Relaxed structures from a DFT study of a free-standing (010) film of 6 cation layers cut from polar orthorhombic (Pca21) ZrO2; polar axis c, with 2 H2O taken up on each face per 27 Å² cell

They can include metastable forms, forms that only their symmetry keeps from distorting, and reference structures, such as a clean host or a free molecule. Many lattices were held, and may come from another functional. Learned potentials proposed many of the starting structures, and made any amorphous part.

A film (8 H, 28 O and 12 Zr atoms), relaxed in r2SCAN+rVV10:
48
Lattice="5.0847 0 0 0 5.2732 0 0 0 30.5" pbc="T T F"
H 4.828 3.662 6.978
H 2.286 4.255 6.977
H 4.164 0.456 7.245
H 1.621 2.19 7.246
O 3.962 3.285 7.22
O 1.42 4.631 7.22
O 4.298 0.631 8.182
O 1.756 2.012 8.182
Zr 1.185 0.146 9.047
Zr 3.727 2.498 9.047
O 5.031 3.881 9.987
O 2.488 4.035 9.987
O 2.464 1.289 10.419
O 5.006 1.354 10.419
Zr 1.217 2.8 11.37
Zr 3.76 5.115 11.37
O 3.106 3.314 12.338
O 0.563 4.6 12.338
O 3.109 0.68 13.106
O 0.567 1.961 13.106
Zr 1.229 0.168 14.075
Zr 3.772 2.473 14.075
O 5.046 3.875 15.046
O 2.503 4.039 15.045
O 5.046 1.238 15.454
O 2.504 1.402 15.454
Zr 1.229 2.804 16.424
Zr 3.771 5.11 16.424
O 3.108 3.316 17.394
O 0.566 4.597 17.394
O 3.105 0.678 18.162
O 0.562 1.964 18.161
Zr 1.216 0.163 19.13
Zr 3.759 2.479 19.13
O 2.463 3.926 20.08
O 5.005 3.991 20.08
O 5.03 1.245 20.513
O 2.487 1.399 20.512
Zr 1.184 2.783 21.452
Zr 3.726 5.135 21.452
O 4.297 3.269 22.318
O 1.754 4.65 22.316
O 3.96 0.649 23.28
O 1.417 1.996 23.28
H 4.163 3.095 23.254
H 1.618 4.829 23.251
H 4.825 1.027 23.523
H 2.284 1.62 23.523

A film (8 H, 28 O and 12 Zr atoms), relaxed in r2SCAN+rVV10:
48
Lattice="5.0847 0 0 0 5.2732 0 0 0 30.7" pbc="T T F"
H 4.835 3.658 6.977
H 2.293 4.252 6.976
H 4.172 0.451 7.246
H 1.629 2.186 7.247
O 3.969 3.281 7.22
O 1.427 4.628 7.219
O 4.306 0.627 8.182
O 1.764 2.009 8.183
Zr 1.194 0.142 9.047
Zr 3.736 2.494 9.047
O 5.041 3.877 9.988
O 2.499 4.032 9.988
O 2.473 1.287 10.418
O 5.016 1.349 10.418
Zr 1.226 2.796 11.37
Zr 3.769 5.113 11.37
O 3.107 3.317 12.344
O 0.564 4.592 12.345
O 3.115 0.681 13.1
O 0.573 1.954 13.1
Zr 1.248 0.162 14.073
Zr 3.79 2.474 14.073
O 5.065 3.858 15.066
O 2.522 4.05 15.066
O 5.064 1.213 15.443
O 2.522 1.422 15.443
Zr 1.236 2.79 16.437
Zr 3.778 5.118 16.437
O 3.011 3.377 17.479
O 0.469 4.53 17.479
O 3.058 0.722 18.11
O 0.516 1.912 18.11
Zr 1.292 0.124 19.125
Zr 3.834 2.51 19.125
O 5.052 3.773 20.249
O 2.509 4.134 20.249
O 0.041 1.11 20.456
O 2.584 1.524 20.456
Zr 1.244 2.696 21.595
Zr 3.786 5.211 21.595
O 2.877 3.531 22.689
O 0.334 4.376 22.689
O 2.192 0.891 22.825
O 4.734 1.743 22.825
H 3.582 2.862 22.892
H 1.04 5.045 22.891
H 2.479 1.074 23.723
H 5.022 1.559 23.724

A film (8 H, 28 O and 12 Zr atoms), relaxed in r2SCAN+rVV10:
48
Lattice="5.0847 0 0 0 5.2732 0 0 0 30.6" pbc="T T F"
H 2.625 3.702 7.021
H 0.081 4.277 7.02
H 3.279 0.526 7.256
H 0.742 2.185 7.26
O 3.494 3.332 7.265
O 0.952 4.642 7.264
O 3.155 0.679 8.197
O 0.614 2.022 8.199
Zr 1.203 0.166 9.083
Zr 3.745 2.534 9.082
O 5.027 3.93 10.045
O 2.484 4.041 10.045
O 5.014 1.294 10.448
O 2.473 1.402 10.448
Zr 1.207 2.82 11.421
Zr 3.749 5.145 11.42
O 3.072 3.352 12.406
O 0.528 4.612 12.407
O 3.073 0.716 13.144
O 0.532 1.973 13.144
Zr 1.213 0.187 14.129
Zr 3.755 2.498 14.127
O 5.033 3.892 15.105
O 2.49 4.066 15.103
O 5.033 1.257 15.504
O 2.491 1.428 15.506
Zr 1.217 2.825 16.48
Zr 3.76 5.132 16.481
O 3.096 3.34 17.451
O 0.554 4.62 17.451
O 3.093 0.702 18.217
O 0.549 1.986 18.216
Zr 1.206 0.186 19.185
Zr 3.748 2.503 19.186
O 2.454 3.95 20.137
O 4.996 4.015 20.136
O 5.02 1.27 20.568
O 2.478 1.423 20.568
Zr 1.175 2.807 21.509
Zr 3.717 5.161 21.508
O 4.288 3.295 22.374
O 1.744 4.676 22.371
O 3.952 0.675 23.336
O 1.41 2.023 23.337
H 4.155 3.124 23.311
H 1.607 4.857 23.306
H 4.817 1.054 23.579
H 2.277 1.648 23.58
